Relaxed structures: Cd(0001) on MoC(10−10) (tungsten carbide structure)

The metal film is strained to fit the substrate, and the learned potential PET-MAD placed it. DFT then relaxed the substrate's upper half and the film's two nearest planes, with the rest of the film rigid.

The substrate's slab alone (44 C and 44 Mo atoms), relaxed in r2SCAN+rVV10:
88
Lattice="2.906 -8.4446 0 8.7179 5.6298 0 0 0 30.4659" pbc="T T F"
C 2.91 -5.629 5.5
C 5.816 -5.629 5.5
C 2.91 -2.814 5.5
C 5.816 -2.814 5.5
C 8.722 -2.814 5.5
C 0.005 0.001 5.5
C 2.91 0.001 5.5
C 5.816 0.001 5.5
C 8.722 0.001 5.5
C 5.816 2.816 5.5
C 8.722 2.816 5.5
Mo 4.364 -7.036 5.885
Mo 1.458 -4.221 5.885
Mo 4.364 -4.221 5.885
Mo 7.27 -4.221 5.885
Mo 1.458 -1.406 5.885
Mo 4.364 -1.406 5.885
Mo 7.27 -1.406 5.885
Mo 10.176 -1.406 5.885
Mo 4.364 1.409 5.885
Mo 7.27 1.409 5.885
Mo 7.27 4.224 5.885
Mo 2.906 -5.63 8.004
Mo 5.812 -5.63 8.004
Mo 2.906 -2.815 8.004
Mo 5.812 -2.815 8.004
Mo 8.718 -2.815 8.004
Mo 0 0 8.004
Mo 2.906 0 8.004
Mo 5.812 0 8.004
Mo 8.718 0 8.004
Mo 5.812 2.815 8.004
Mo 8.718 2.814 8.004
C 4.359 -7.037 8.832
C 1.453 -4.222 8.832
C 4.359 -4.222 8.832
C 7.265 -4.222 8.832
C 1.453 -1.407 8.832
C 4.359 -1.408 8.832
C 7.265 -1.408 8.832
C 10.171 -1.408 8.832
C 4.359 1.407 8.832
C 7.265 1.407 8.832
C 7.265 4.222 8.832
Mo 4.359 -5.63 10.523
Mo 1.453 -2.816 10.523
Mo 4.359 -2.816 10.523
Mo 7.265 -2.816 10.523
Mo 10.171 -2.816 10.523
Mo 1.453 -0.001 10.523
Mo 4.359 -0.001 10.523
Mo 7.265 -0.001 10.523
Mo 10.171 -0.001 10.523
Mo 4.359 2.814 10.523
Mo 7.265 2.814 10.523
C 2.906 -7.038 11.348
C 2.906 -4.223 11.348
C 5.812 -4.223 11.348
C 8.718 -4.223 11.348
C 2.906 -1.408 11.348
C 5.812 -1.408 11.348
C 8.718 -1.408 11.348
C 2.906 1.407 11.348
C 5.812 1.407 11.348
C 8.718 1.406 11.348
C 8.718 4.221 11.348
Mo 2.906 -5.631 13.058
Mo 5.812 -5.631 13.058
Mo 2.906 -2.816 13.058
Mo 5.812 -2.816 13.058
Mo 8.718 -2.816 13.058
Mo 0 -0.002 13.058
Mo 2.906 -0.001 13.058
Mo 5.812 -0.002 13.058
Mo 8.718 -0.002 13.058
Mo 5.812 2.813 13.058
Mo 8.718 2.813 13.058
C 4.359 -7.039 13.653
C 1.453 -4.224 13.653
C 4.359 -4.224 13.653
C 7.265 -4.224 13.653
C 1.453 -1.409 13.653
C 4.359 -1.409 13.653
C 7.265 -1.409 13.653
C 10.17 -1.409 13.653
C 4.359 1.406 13.653
C 7.265 1.406 13.653
C 7.265 4.221 13.653

The strained film alone (48 Cd atoms), relaxed in r2SCAN+rVV10:
48
Lattice="2.906 -8.4446 0 8.7179 5.6298 0 0 0 30.4659" pbc="T T F"
Cd 3.275 -6.739 15.879
Cd 5.212 -4.628 15.879
Cd 2.306 -3.924 15.879
Cd 10.055 -3.22 15.879
Cd 7.149 -2.517 15.879
Cd 4.243 -1.813 15.879
Cd 1.337 -1.109 15.879
Cd 9.087 -0.405 15.879
Cd 6.181 0.298 15.879
Cd 3.275 1.002 15.879
Cd 8.118 2.409 15.879
Cd 5.212 3.113 15.879
Cd 2.908 -8.311 18.696
Cd 4.845 -6.2 18.696
Cd 1.939 -5.496 18.696
Cd 6.782 -4.089 18.696
Cd 3.876 -3.385 18.696
Cd 0.97 -2.681 18.696
Cd 8.72 -1.977 18.696
Cd 5.814 -1.274 18.696
Cd 2.908 -0.57 18.696
Cd 7.751 0.837 18.696
Cd 4.845 1.541 18.696
Cd 6.782 3.652 18.696
Cd 3.264 -6.719 21.492
Cd 5.202 -4.608 21.492
Cd 2.296 -3.904 21.492
Cd 10.045 -3.201 21.492
Cd 7.139 -2.497 21.492
Cd 4.233 -1.793 21.492
Cd 1.327 -1.09 21.492
Cd 9.076 -0.386 21.492
Cd 6.17 0.318 21.492
Cd 3.264 1.022 21.492
Cd 8.108 2.429 21.492
Cd 5.202 3.133 21.492
Cd 2.942 -8.361 24.278
Cd 4.879 -6.25 24.278
Cd 1.973 -5.546 24.278
Cd 6.816 -4.139 24.278
Cd 3.91 -3.435 24.278
Cd 1.004 -2.732 24.278
Cd 8.753 -2.028 24.278
Cd 5.848 -1.324 24.278
Cd 2.942 -0.62 24.278
Cd 7.785 0.787 24.278
Cd 4.879 1.491 24.278
Cd 6.816 3.602 24.278
